Relaxed structures: Mo2Ni

Biaxial strain was applied to Mo2Ni in the (001) plane. Positive strain is tensile. The atoms and the rest of the lattice relaxed, so that the only stress is the imposed one.

Mo2Ni (I4/mcm), relaxed in SOGGA (VASP):
{"group": "I4/mcm", "cell": {"a": 5.883, "c": 4.723}, "sites": [["Mo", "8h", 0.1529, 0.3471, 0.5], ["Ni", "4a", 0, 0, 0.25]]}

Mo2Ni (I4/mcm), -1.6% biaxial strain in the (001) plane, relaxed in r2SCAN (VASP):
{"group": "I4/mcm", "cell": {"a": 5.827, "c": 4.857}, "sites": [["Mo", "8h", 0.1512, 0.3488, 0], ["Ni", "4a", 0, 0, 0.25]]}

Mo2Ni (I4/mcm), -1.6% biaxial strain in the (001) plane, relaxed in PBEsol (VASP):
{"group": "I4/mcm", "cell": {"a": 5.8, "c": 4.819}, "sites": [["Mo", "8h", 0.1519, 0.3481, 0], ["Ni", "4a", 0, 0, 0.25]]}

Mo2Ni (I4/mcm), -1.6% biaxial strain in the (001) plane, relaxed in SOGGA (VASP):
{"group": "I4/mcm", "cell": {"a": 5.789, "c": 4.801}, "sites": [["Mo", "8h", 0.1525, 0.3475, 0], ["Ni", "4a", 0, 0, 0.25]]}

Mo2Ni (I4/mcm), -0.8% biaxial strain in the (001) plane, relaxed in r2SCAN (VASP):
{"group": "I4/mcm", "cell": {"a": 5.875, "c": 4.818}, "sites": [["Mo", "8h", 0.151, 0.349, 0], ["Ni", "4a", 0, 0, 0.25]]}

Mo2Ni (I4/mcm), -0.8% biaxial strain in the (001) plane, relaxed in PBEsol (VASP):
{"group": "I4/mcm", "cell": {"a": 5.847, "c": 4.779}, "sites": [["Mo", "8h", 0.1519, 0.3481, 0], ["Ni", "4a", 0, 0, 0.25]]}

Mo2Ni (I4/mcm), -0.8% biaxial strain in the (001) plane, relaxed in SOGGA (VASP):
{"group": "I4/mcm", "cell": {"a": 5.836, "c": 4.761}, "sites": [["Mo", "8h", 0.1526, 0.3474, 0.5], ["Ni", "4a", 0, 0, 0.25]]}

Mo2Ni (I4/mcm), +0.8% biaxial strain in the (001) plane, relaxed in r2SCAN (VASP):
{"group": "I4/mcm", "cell": {"a": 5.969, "c": 4.745}, "sites": [["Mo", "8h", 0.1513, 0.3487, 0.5], ["Ni", "4a", 0, 0, 0.25]]}

Mo2Ni (I4/mcm), +0.8% biaxial strain in the (001) plane, relaxed in PBEsol (VASP):
{"group": "I4/mcm", "cell": {"a": 5.941, "c": 4.702}, "sites": [["Mo", "8h", 0.1524, 0.3476, 0.5], ["Ni", "4a", 0, 0, 0.25]]}

Mo2Ni (I4/mcm), +0.8% biaxial strain in the (001) plane, relaxed in SOGGA (VASP):
{"group": "I4/mcm", "cell": {"a": 5.93, "c": 4.686}, "sites": [["Mo", "8h", 0.1534, 0.3466, 0.5], ["Ni", "4a", 0, 0, 0.25]]}

Mo2Ni (I4/mcm), +1.6% biaxial strain in the (001) plane, relaxed in r2SCAN (VASP):
{"group": "I4/mcm", "cell": {"a": 6.017, "c": 4.709}, "sites": [["Mo", "8h", 0.1519, 0.3481, 0.5], ["Ni", "4a", 0, 0, 0.25]]}

Mo2Ni (I4/mcm), +1.6% biaxial strain in the (001) plane, relaxed in PBEsol (VASP):
{"group": "I4/mcm", "cell": {"a": 5.989, "c": 4.667}, "sites": [["Mo", "8h", 0.153, 0.347, 0.5], ["Ni", "4a", 0, 0, 0.25]]}

Mo2Ni (I4/mcm), +1.6% biaxial strain in the (001) plane, relaxed in SOGGA (VASP):
{"group": "I4/mcm", "cell": {"a": 5.977, "c": 4.651}, "sites": [["Mo", "8h", 0.154, 0.346, 0.5], ["Ni", "4a", 0, 0, 0.25]]}

Mo2Ni (I4/mcm), +1.6% biaxial strain in the (001) plane, other dimensions held, relaxed in r2SCAN (VASP):
{"group": "I4/mcm", "cell": {"a": 6.017, "c": 4.781}, "sites": [["Mo", "8h", 0.1505, 0.3495, 0.5], ["Ni", "4a", 0, 0, 0.25]]}

Mo2Ni (I4/mcm), +1.6% biaxial strain in the (001) plane, other dimensions held, relaxed in PBEsol (VASP):
{"group": "I4/mcm", "cell": {"a": 5.989, "c": 4.74}, "sites": [["Mo", "8h", 0.1519, 0.3481, 0.5], ["Ni", "4a", 0, 0, 0.25]]}

Mo2Ni (I4/mcm), +1.6% biaxial strain in the (001) plane, other dimensions held, relaxed in SOGGA (VASP):
{"group": "I4/mcm", "cell": {"a": 5.977, "c": 4.722}, "sites": [["Mo", "8h", 0.1531, 0.3469, 0.5], ["Ni", "4a", 0, 0, 0.25]]}
